Relaxed crystal structures

Al2TeSe2 (Cc), relaxed in r2SCAN+rVV10:
{"group": "Cc", "cell": {"a": 12.006, "b": 7, "c": 7.421, "beta": 120.46}, "sites": [["Al", "4a", 0.125, 0.0821, 0.375], ["Al", "4a", 0.4615, 0.0708, 0.3935], ["Se", "4a", -0.0039, 0.0883, -0.0064], ["Se", "4a", 0.3298, 0.089, 0.0111], ["Te", "4a", 0.679, 0.0922, 0.0442]]}

Y4TeS5 (C2), relaxed in r2SCAN+rVV10:
{"group": "C2", "cell": {"a": 13.006, "b": 6.989, "c": 7.663, "beta": 130.07}, "sites": [["Y", "4c", 0.0971, 0.985, 0.8839], ["Y", "4c", 0.3859, 0.0056, 0.5625], ["Te", "2a", 0, 0.3163, 0], ["S", "4c", 0.853, 0.8341, 0.7124], ["S", "2b", 0, 0.1894, 0.5], ["S", "4c", 0.1507, 0.6399, 0.8043]]}

Ac4TeS5 (Cc), relaxed in r2SCAN+rVV10:
{"group": "Cc", "cell": {"a": 13.08, "b": 13.058, "c": 15.195, "beta": 115.15}, "sites": [["Ac", "4a", 0.3333, 0.8746, 0.6667], ["Ac", "4a", 0.6696, 0.8738, 0.3393], ["Ac", "4a", 0.9468, 0.9442, 0.2575], ["Ac", "4a", 0.2592, 0.9287, 0.9268], ["Ac", "4a", 0.5994, 0.9154, 0.5895], ["Ac", "4a", 0.311, 0.8131, 0.2465], ["Ac", "4a", 0.6778, 0.8111, 0.9186], ["Ac", "4a", 0.977, 0.8363, 0.5759], ["Te", "4a", 0.6849, 0.8334, 0.1327], ["Te", "4a", 0.4809, -0.0096, 0.873], ["S", "4a", 0.4363, 0.9322, 0.1356], ["S", "4a", 0.377, 0.743, 0.8702], ["S", "4a", 0.0219, 0.816, 0.7883], ["S", "4a", 0.7717, 0.9266, 0.7936], ["S", "4a", 0.0494, 0.7509, 0.2132], ["S", "4a", 0.162, 0.0052, 0.215], ["S", "4a", 0.3607, 0.8359, 0.4699], ["S", "4a", 0.1137, 0.9178, 0.4678], ["S", "4a", 0.7261, 0.7533, 0.537], ["S", "4a", 0.8101, -0.0014, 0.5351]]}

La2TeS2 (P-3m1), relaxed in r2SCAN+rVV10:
{"group": "P-3m1", "cell": {"a": 4.72, "c": 7.801}, "sites": [["La", "2d", "1/3", "2/3", 0.266], ["S", "2d", "1/3", "2/3", 0.6366], ["Te", "1a", 0, 0, 0]]}

Ac4TeSeS4 (P2/m), relaxed in r2SCAN+rVV10:
{"group": "P2/m", "cell": {"a": 8.432, "b": 4.852, "c": 7.797, "beta": 89.9}, "sites": [["Te", "1a", 0, 0, 0], ["Se", "1e", 0.5, 0.5, 0], ["Ac", "2m", 0.3378, 0, 0.2519], ["Ac", "2n", 0.8299, 0.5, 0.2621], ["S", "2m", 0.3343, 0, 0.6364], ["S", "2n", 0.8326, 0.5, 0.6432]]}

Ac2TeS2 (P63/mmc), relaxed in r2SCAN+rVV10:
{"group": "P6_3/mmc", "cell": {"a": 4.854, "c": 16.407}, "sites": [["Ac", "4f", "1/3", "2/3", 0.1156], ["S", "4f", "1/3", "2/3", 0.933], ["Te", "2b", 0, 0, 0.25]]}

Ac4TeSeS4 (Pmma), relaxed in r2SCAN+rVV10:
{"group": "Pmma", "cell": {"a": 16.17, "b": 4.81, "c": 8.338}, "sites": [["Te", "2e", 0.25, 0, -0.0028], ["Se", "2f", 0.25, 0.5, 0.502], ["Ac", "4i", 0.1204, 0, 0.3374], ["Ac", "4j", 0.1164, 0.5, 0.8295], ["S", "4i", 0.9349, 0, 0.3339], ["S", "4j", 0.9308, 0.5, 0.8328]]}

Ac4TeSeS4 (P-3m1), relaxed in r2SCAN+rVV10:
{"group": "P-3m1", "cell": {"a": 4.863, "c": 15.531}, "sites": [["Te", "1a", 0, 0, 0], ["Se", "1b", 0, 0, 0.5], ["Ac", "2d", "1/3", "2/3", 0.1371], ["Ac", "2d", "1/3", "2/3", 0.6195], ["S", "2d", "1/3", "2/3", 0.3293], ["S", "2d", "1/3", "2/3", 0.8114]]}

Ac4TeSeS4 (P21/m), relaxed in r2SCAN+rVV10:
{"group": "P2_1/m", "cell": {"a": 12.056, "b": 4.269, "c": 11.515, "beta": 90.26}, "sites": [["Ac", "2e", 0.9893, 0.25, 0.3227], ["Ac", "2e", 0.5006, 0.25, 0.1824], ["Ac", "2e", 0.3151, 0.25, 0.4991], ["Ac", "2e", 0.8142, 0.25, 1.0125], ["S", "2e", 0.042, 0.25, 0.8703], ["S", "2e", 0.5403, 0.25, 0.6263], ["S", "2e", 0.8797, 0.25, 0.5539], ["S", "2e", 0.3792, 0.25, 0.9456], ["Te", "2e", 0.2331, 0.25, 0.2059], ["Se", "2e", 0.7319, 0.25, 0.2989]]}
